Relaxed structures: Hf4O

One point defect at a time was put into Hf4O: O vacancy (site 1 of 2); O vacancy (site 2 of 2); Hf vacancy (14-fold site). The perfect cell has 30 atoms. Its lattice was held, and the atoms relaxed.

Hf4O (R-3), relaxed in r2SCAN:
{"group": "R-3", "cell": {"a": 5.565, "c": 30.551}, "sites": [["Hf", "18f", 0.0007, 0.6685, 0.2072], ["Hf", "18f", 0.0014, 0.6629, 0.3746], ["O", "3a", 0, 0, 0], ["O", "6c", 0, 0, 0.2498]]}

Hf4O (R-3), relaxed in PBEsol:
{"group": "R-3", "cell": {"a": 5.51, "c": 30.401}, "sites": [["Hf", "18f", 0.0003, 0.3328, 0.2072], ["Hf", "18f", 0.0015, 0.3379, 0.3747], ["O", "3a", 0, 0, 0], ["O", "6c", 0, 0, 0.2497]]}

A neutral O vacancy (site 1 of 2) in Hf4O (R-3), 30-atom cell, relaxed in r2SCAN:
{"group": "R-3", "cell": {"a": 5.565, "c": 61.101}, "sites": [["Hf", "18f", 0, 0.6688, 0.6035], ["Hf", "18f", 0.0001, 0.6691, 0.3535], ["Hf", "18f", 0.0006, 0.3323, 0.8964], ["Hf", "18f", 0.0015, 0.3384, 0.8127], ["O", "3b", 0, 0, 0.5], ["O", "6c", 0, 0, 0.1249], ["O", "6c", 0, 0, 0.375]]}

A neutral O vacancy (site 1 of 2) in Hf4O (R-3), 30-atom cell, relaxed in PBEsol:
{"group": "R-3", "cell": {"a": 5.51, "c": 60.802}, "sites": [["Hf", "18f", 0.0002, 0.666, 0.5632], ["Hf", "18f", 0.0002, 0.3318, 0.3535], ["Hf", "18f", 0.0004, 0.332, 0.6035], ["Hf", "18f", 0.0015, 0.6636, 0.8127], ["O", "3b", 0, 0, 0.5], ["O", "6c", 0, 0, 0.1248], ["O", "6c", 0, 0, 0.375]]}

A neutral O vacancy (site 2 of 2) in Hf4O (R-3), 30-atom cell, relaxed in r2SCAN:
{"group": "R3", "cell": {"a": 5.565, "c": 61.101}, "sites": [["Hf", "9b", 0.0001, 0.3325, 0.4787], ["Hf", "9b", 0.0002, 0.3344, 0.063], ["Hf", "9b", 0.0003, 0.3315, 0.8963], ["Hf", "9b", 0.0008, 0.6668, 0.1042], ["Hf", "9b", 0.0015, 0.3387, 0.3128], ["Hf", "9b", 0.0019, 0.6673, 0.2702], ["Hf", "9b", 0.0048, 0.6713, 0.5207], ["Hf", "9b", 0.0058, 0.671, 0.0207], ["O", "3a", 0, 0, 0.0001], ["O", "3a", 0, 0, 0.3752], ["O", "3a", 0, 0, 0.4999], ["O", "3a", 0, 0, 0.6249], ["O", "3a", 0, 0, 0.8749]]}

A neutral O vacancy (site 2 of 2) in Hf4O (R-3), 30-atom cell, relaxed in PBEsol:
{"group": "R3", "cell": {"a": 5.51, "c": 60.802}, "sites": [["Hf", "9b", 0, 0.3332, 0.1881], ["Hf", "9b", 0.0001, 0.6627, 0.8127], ["Hf", "9b", 0.0001, 0.6664, 0.2291], ["Hf", "9b", 0.0005, 0.6677, 0.3965], ["Hf", "9b", 0.0007, 0.3339, 0.9369], ["Hf", "9b", 0.0013, 0.3345, 0.7704], ["Hf", "9b", 0.0015, 0.6631, 0.3125], ["Hf", "9b", 0.0046, 0.3348, 0.0206], ["O", "3a", 0, 0, 0.1251], ["O", "3a", 0, 0, 0.3751], ["O", "3a", 0, 0, 0.5002], ["O", "3a", 0, 0, 0.6246], ["O", "3a", 0, 0, 0.9998]]}

A neutral Hf vacancy (14-fold site) in Hf4O (R-3), 30-atom cell, spin-polarized, relaxed in r2SCAN:
29
Lattice="-2.7823 4.819 0 5.5646 0 0 0 -3.2127 -20.3671" pbc="T T T"
O 2.846 1.467 -20.359
Hf 0.907 -1.632 -19.158
Hf 0.951 1.656 -19.195
Hf 3.688 -0.017 -19.024
O 2.743 -1.628 -17.827
Hf 4.618 -1.646 -16.549
Hf 1.83 -0.021 -16.526
Hf -0.926 1.613 -16.533
Hf 0.909 -1.62 -14.055
Hf 3.706 0 -14.042
Hf 0.93 1.598 -14.044
O 2.781 1.602 -12.735
Hf 4.633 -1.632 -11.44
Hf 1.882 0.008 -11.439
Hf -0.944 1.624 -11.437
O 2.784 -1.601 -10.179
Hf 3.732 -0.007 -8.92
Hf 0.905 1.607 -8.915
Hf -1.847 3.245 -8.916
O -0.008 0.014 -7.617
Hf 1.84 0.014 -6.303
Hf -0.906 1.635 -6.297
Hf 1.881 3.223 -6.301
Hf 3.719 0.026 -3.911
Hf 0.9 1.626 -3.81
Hf -1.822 3.201 -3.784
O 0.086 3.341 -2.586
Hf 1.807 -0.044 -1.258
Hf 1.797 3.222 -1.268

A neutral Hf vacancy (14-fold site) in Hf4O (R-3), 30-atom cell, spin-polarized, relaxed in PBEsol (doubtful):
29
Lattice="-2.755 4.7719 0 5.5101 0 0 0 -3.1813 -20.2674" pbc="T T T"
O -2.7 1.496 -20.265
Hf 0.903 -1.599 -19.068
Hf 0.941 1.653 -19.108
Hf 3.658 0.003 -18.93
O 2.714 -1.602 -17.75
Hf 4.573 -1.621 -16.477
Hf 1.808 -0.003 -16.459
Hf -0.925 1.604 -16.464
Hf 0.898 -1.591 -13.994
Hf 3.663 0.003 -13.983
Hf 0.912 1.59 -13.985
O 2.75 1.592 -12.682
Hf 4.59 -1.612 -11.386
Hf 1.858 0.009 -11.389
Hf -0.935 1.607 -11.389
O 2.757 -1.586 -10.127
Hf 3.695 -0.007 -8.868
Hf 0.9 1.586 -8.867
Hf -1.829 3.207 -8.862
O -0.004 0.009 -7.57
Hf 1.828 0.003 -6.266
Hf -0.901 1.612 -6.259
Hf 1.854 3.181 -6.265
Hf 3.692 0.011 -3.87
Hf 0.897 1.585 -3.778
Hf -1.806 3.151 -3.745
O 0.08 3.259 -2.564
Hf 1.802 -0.075 -1.254
Hf 1.797 3.206 -1.264
